Relaxed crystal structures

YGaMoO6 (P-6c2), relaxed in r2SCAN:
{"group": "P-6c2", "cell": {"a": 5.047, "c": 9.953}, "sites": [["Y", "2b", 0, 0, 0.25], ["Ga", "2c", "1/3", "2/3", 0], ["Mo", "2e", "2/3", "1/3", 0], ["O", "12l", 0.3638, 0.0078, 0.1075]]}

YGaMoO6 (Pna21), relaxed in r2SCAN:
{"group": "Pna2_1", "cell": {"a": 10.92, "b": 5.145, "c": 7.28}, "sites": [["Y", "4a", 0.0414, 0.5431, 0.25], ["Mo", "4a", 0.1485, 0.0459, 0.995], ["Ga", "4a", 0.1361, 0.0296, 0.5088], ["O", "4a", 0.9754, 0.2519, 0.0396], ["O", "4a", 0.9728, 0.2267, 0.459], ["O", "4a", 0.2058, 0.3721, 0.0653], ["O", "4a", 0.2134, 0.3764, 0.4359], ["O", "4a", 0.1446, 0.9398, 0.2447], ["O", "4a", 0.1209, 0.1695, 0.7529]]}

YGaMoO6 (P21/c), relaxed in r2SCAN:
{"group": "P2_1/c", "cell": {"a": 5.132, "b": 14.474, "c": 5.624, "beta": 88.89}, "sites": [["Y", "4e", 0.7753, 0.0001, 0.2296], ["Mo", "4e", 0.3239, 0.1666, 0.324], ["Ga", "4e", 0.7967, 0.1661, 0.6976], ["O", "4e", 0.4171, 0.0904, 0.0968], ["O", "4e", 0.9109, 0.0828, 0.9182], ["O", "4e", 0.0398, 0.0973, 0.4483], ["O", "4e", 0.5161, 0.0946, 0.5736], ["O", "4e", 0.139, 0.2555, 0.1774], ["O", "4e", 0.6282, 0.262, 0.8793]]}

YGaMoO6 (P-31c), relaxed in r2SCAN:
{"group": "P-31c", "cell": {"a": 5.088, "c": 9.721}, "sites": [["Y", "2b", 0, 0, 0], ["Ga", "2c", "1/3", "2/3", 0.25], ["Mo", "2d", "2/3", "1/3", 0.25], ["O", "12i", 0.0082, 0.3676, 0.6401]]}

YGaMoO6 (P21), relaxed in r2SCAN:
{"group": "P2_1", "cell": {"a": 5.655, "b": 5.409, "c": 7.873, "beta": 91.72}, "sites": [["Y", "2a", 0.4931, 0.5, 0.1516], ["Ga", "2a", 0.012, 0.0219, 0.0656], ["Mo", "2a", 0.7535, 0.9668, 0.412], ["O", "2a", 0.2307, 0.2678, 0.9878], ["O", "2a", 0.2325, 0.7672, 0.0051], ["O", "2a", 0.0157, 0.0524, 0.3036], ["O", "2a", 0.53, 0.1282, 0.299], ["O", "2a", 0.7071, 0.6492, 0.3764], ["O", "2a", 0.7687, 0.0461, 0.6288]]}

YGaMoO6 (P21), relaxed in r2SCAN:
{"group": "P2_1", "cell": {"a": 5.198, "b": 5.314, "c": 7.776, "beta": 90.95}, "sites": [["Y", "2a", 0.7362, 0.04, 0.0026], ["Mo", "2a", 0.239, -0.0119, 0.7114], ["Ga", "2a", 0.2539, -0.0034, 0.2525], ["O", "2a", 0.8433, 0.4595, -0.0065], ["O", "2a", 0.6699, 0.5048, 0.5036], ["O", "2a", 0.4558, 0.2595, 0.8065], ["O", "2a", 0.068, 0.6851, 0.7221], ["O", "2a", 0.9529, 0.1765, 0.7187], ["O", "2a", 0.5351, 0.7769, 0.8108]]}

YGaMoO6 (Pc), relaxed in r2SCAN:
{"group": "Pn", "cell": {"a": 5.181, "b": 5.51, "c": 7.488, "beta": 90.1}, "sites": [["Y", "2a", 0.985, 0.8357, 0.25], ["Mo", "2a", 0.4963, 0.7237, 0.9982], ["Ga", "2a", 0.4877, 0.7337, 0.5013], ["O", "2a", 0.0743, 0.2403, 0.2558], ["O", "2a", 0.9021, 0.2766, 0.7495], ["O", "2a", 0.717, 0.0267, 0.0384], ["O", "2a", 0.3159, 0.4409, 0.9517], ["O", "2a", 0.7246, 0.0463, 0.4702], ["O", "2a", 0.3072, 0.4371, 0.5574]]}

YGaTeO6 (P21), relaxed in r2SCAN:
{"group": "P2_1", "cell": {"a": 5.169, "b": 5.235, "c": 7.994, "beta": 88.8}, "sites": [["Y", "2a", 0.7399, 0.04, -0.0017], ["Te", "2a", 0.2487, -0.01, 0.7332], ["Ga", "2a", 0.2505, -0.0041, 0.2999], ["O", "2a", 0.8284, 0.4736, 0.0217], ["O", "2a", 0.6407, 0.5252, 0.4853], ["O", "2a", 0.4669, 0.2734, 0.808], ["O", "2a", 0.0699, 0.6698, 0.7288], ["O", "2a", 0.9354, 0.1786, 0.732], ["O", "2a", 0.541, 0.772, 0.806]]}

YGaTeO6 (Pc), relaxed in r2SCAN:
{"group": "Pn", "cell": {"a": 5.242, "b": 5.476, "c": 7.497, "beta": 89.63}, "sites": [["Y", "2a", 0.985, 0.8275, 0.25], ["Te", "2a", 0.5004, 0.7324, 1.0012], ["Ga", "2a", 0.4963, 0.7294, 0.5032], ["O", "2a", 0.0846, 0.2308, 0.2538], ["O", "2a", 0.9002, 0.2737, 0.7503], ["O", "2a", 0.7089, 0.0244, 0.0432], ["O", "2a", 0.3176, 0.4399, 0.9519], ["O", "2a", 0.7152, 0.0518, 0.4646], ["O", "2a", 0.3029, 0.4437, 0.5576]]}

YGaMoO6 (P21/c), relaxed in r2SCAN:
{"group": "P2_1/n", "cell": {"a": 5.156, "b": 10.922, "c": 7.297, "beta": 89.49}, "sites": [["Y", "4e", 0.5423, 0.0407, 0.2537], ["Mo", "4e", 0.0446, 0.1509, 0.9974], ["Ga", "4e", 0.0363, 0.1309, 0.5105], ["O", "4e", 0.2336, 0.9709, 0.0413], ["O", "4e", 0.2465, 0.9777, 0.4607], ["O", "4e", 0.3687, 0.2074, 0.0659], ["O", "4e", 0.3754, 0.2133, 0.4364], ["O", "4e", 0.9386, 0.144, 0.2452], ["O", "4e", 0.1702, 0.1204, 0.7574]]}

YGaMoO6 (P21/c), relaxed in r2SCAN:
{"group": "P2_1/c", "cell": {"a": 6.094, "b": 5.586, "c": 15.83, "beta": 92.16}, "sites": [["Y", "4e", 0.4328, 0.2242, 0.3291], ["Ga", "4e", 0.0911, 0.73, 0.2877], ["Mo", "4e", 0.7562, 0.7056, 0.449], ["O", "4e", 0.137, 0.0495, 0.2602], ["O", "4e", 0.3454, 0.5728, 0.2679], ["O", "4e", 0.0139, 0.7582, 0.4004], ["O", "4e", 0.5589, 0.9071, 0.409], ["O", "4e", 0.6655, 0.4168, 0.4215], ["O", "4e", 0.7922, 0.7298, 0.5593]]}

YGaMoO6 (Pna21), relaxed in r2SCAN+rVV10:
{"group": "Pna2_1", "cell": {"a": 10.881, "b": 5.13, "c": 7.264}, "sites": [["Y", "4a", 0.0415, 0.5428, 0.25], ["Mo", "4a", 0.1485, 0.0464, 0.9948], ["Ga", "4a", 0.1365, 0.0306, 0.5085], ["O", "4a", 0.9752, 0.2513, 0.0399], ["O", "4a", 0.9724, 0.2272, 0.4583], ["O", "4a", 0.2055, 0.3738, 0.0656], ["O", "4a", 0.2127, 0.3773, 0.4351], ["O", "4a", 0.1452, 0.9399, 0.2447], ["O", "4a", 0.1211, 0.1712, 0.7525]]}

YGaMoO6 (P21/c), relaxed in r2SCAN+rVV10:
{"group": "P2_1/c", "cell": {"a": 6.013, "b": 5.584, "c": 15.635, "beta": 93.2}, "sites": [["Y", "4e", 0.4396, 0.2163, 0.329], ["Ga", "4e", 0.0887, 0.7213, 0.2892], ["Mo", "4e", 0.756, 0.6999, 0.4522], ["O", "4e", 0.1434, 0.0359, 0.2577], ["O", "4e", 0.3417, 0.5599, 0.2674], ["O", "4e", 0.0128, 0.7593, 0.4025], ["O", "4e", 0.5485, 0.8941, 0.4108], ["O", "4e", 0.6696, 0.4067, 0.4268], ["O", "4e", 0.7995, 0.7301, 0.5636]]}

YGaMoO6 (P212121), relaxed in r2SCAN:
{"group": "P2_12_12_1", "cell": {"a": 11.016, "b": 7.309, "c": 5.151}, "sites": [["Y", "4a", 0.0481, 0.2519, 0.7887], ["Mo", "4a", 0.1355, 0.9861, 0.2672], ["Ga", "4a", 0.1617, 0.5075, 0.2763], ["O", "4a", 0.9764, 0.0382, 0.4664], ["O", "4a", 0.9501, 0.4492, 0.5236], ["O", "4a", 0.2137, 0.064, 0.6327], ["O", "4a", 0.1932, 0.4377, 0.6209], ["O", "4a", 0.1432, 0.2391, 0.1921], ["O", "4a", 0.1174, 0.7576, 0.4187]]}

LaGaMoO6 (P21/m), relaxed in r2SCAN:
{"group": "P2_1/m", "cell": {"a": 5.39, "b": 5.376, "c": 7.905, "beta": 90.51}, "sites": [["La", "2e", 0.2494, 0.25, 0.4978], ["Ga", "2e", 0.7433, 0.25, 0.2462], ["Mo", "2e", 0.7551, 0.25, 0.7857], ["O", "2e", 0.7023, 0.25, 0.0031], ["O", "2e", 0.8003, 0.25, 0.4941], ["O", "4f", 0.0109, 0.5038, 0.2399], ["O", "4f", 0.4957, 0.5083, 0.2889]]}

LaGaMoO6 (Pna21), relaxed in r2SCAN:
{"group": "Pna2_1", "cell": {"a": 10.868, "b": 5.4, "c": 7.5}, "sites": [["La", "4a", 0.0392, 0.5408, 0.25], ["Mo", "4a", 0.1489, 0.0445, 0.9977], ["Ga", "4a", 0.1371, 0.0316, 0.5073], ["O", "4a", 0.976, 0.2373, 0.0337], ["O", "4a", 0.9744, 0.2175, 0.4664], ["O", "4a", 0.2089, 0.3602, 0.052], ["O", "4a", 0.2159, 0.3611, 0.4502], ["O", "4a", 0.1447, 0.9631, 0.2427], ["O", "4a", 0.1289, 0.1402, 0.7561]]}

YGaMoO6 (P21/c), relaxed in r2SCAN:
{"group": "P2_1/c", "cell": {"a": 6.619, "b": 13.776, "c": 5.318, "beta": 112.69}, "sites": [["Y", "4e", 0.1995, 0.0449, 0.3318], ["Ga", "4e", 0.0362, 0.2017, 0.7734], ["Mo", "4e", 0.3555, 0.625, 0.461], ["O", "4e", 0.0376, 0.5956, 0.5797], ["O", "4e", 0.1436, 0.1934, 0.504], ["O", "4e", 0.1792, 0.5485, 0.1912], ["O", "4e", 0.2557, 0.7452, 0.4535], ["O", "4e", 0.4083, 0.1323, 0.1116], ["O", "4e", 0.4608, 0.5664, 0.7897]]}

YGaMoO6 (P21/c), relaxed in r2SCAN+rVV10:
{"group": "P2_1/c", "cell": {"a": 6.577, "b": 13.714, "c": 5.301, "beta": 112.73}, "sites": [["Y", "4e", 0.2003, 0.0446, 0.3322], ["Ga", "4e", 0.0397, 0.2012, 0.7746], ["Mo", "4e", 0.3552, 0.6261, 0.4621], ["O", "4e", 0.0392, 0.5959, 0.5789], ["O", "4e", 0.1466, 0.1931, 0.5042], ["O", "4e", 0.1792, 0.549, 0.1908], ["O", "4e", 0.256, 0.747, 0.4565], ["O", "4e", 0.4057, 0.1331, 0.1088], ["O", "4e", 0.4617, 0.5667, 0.7911]]}
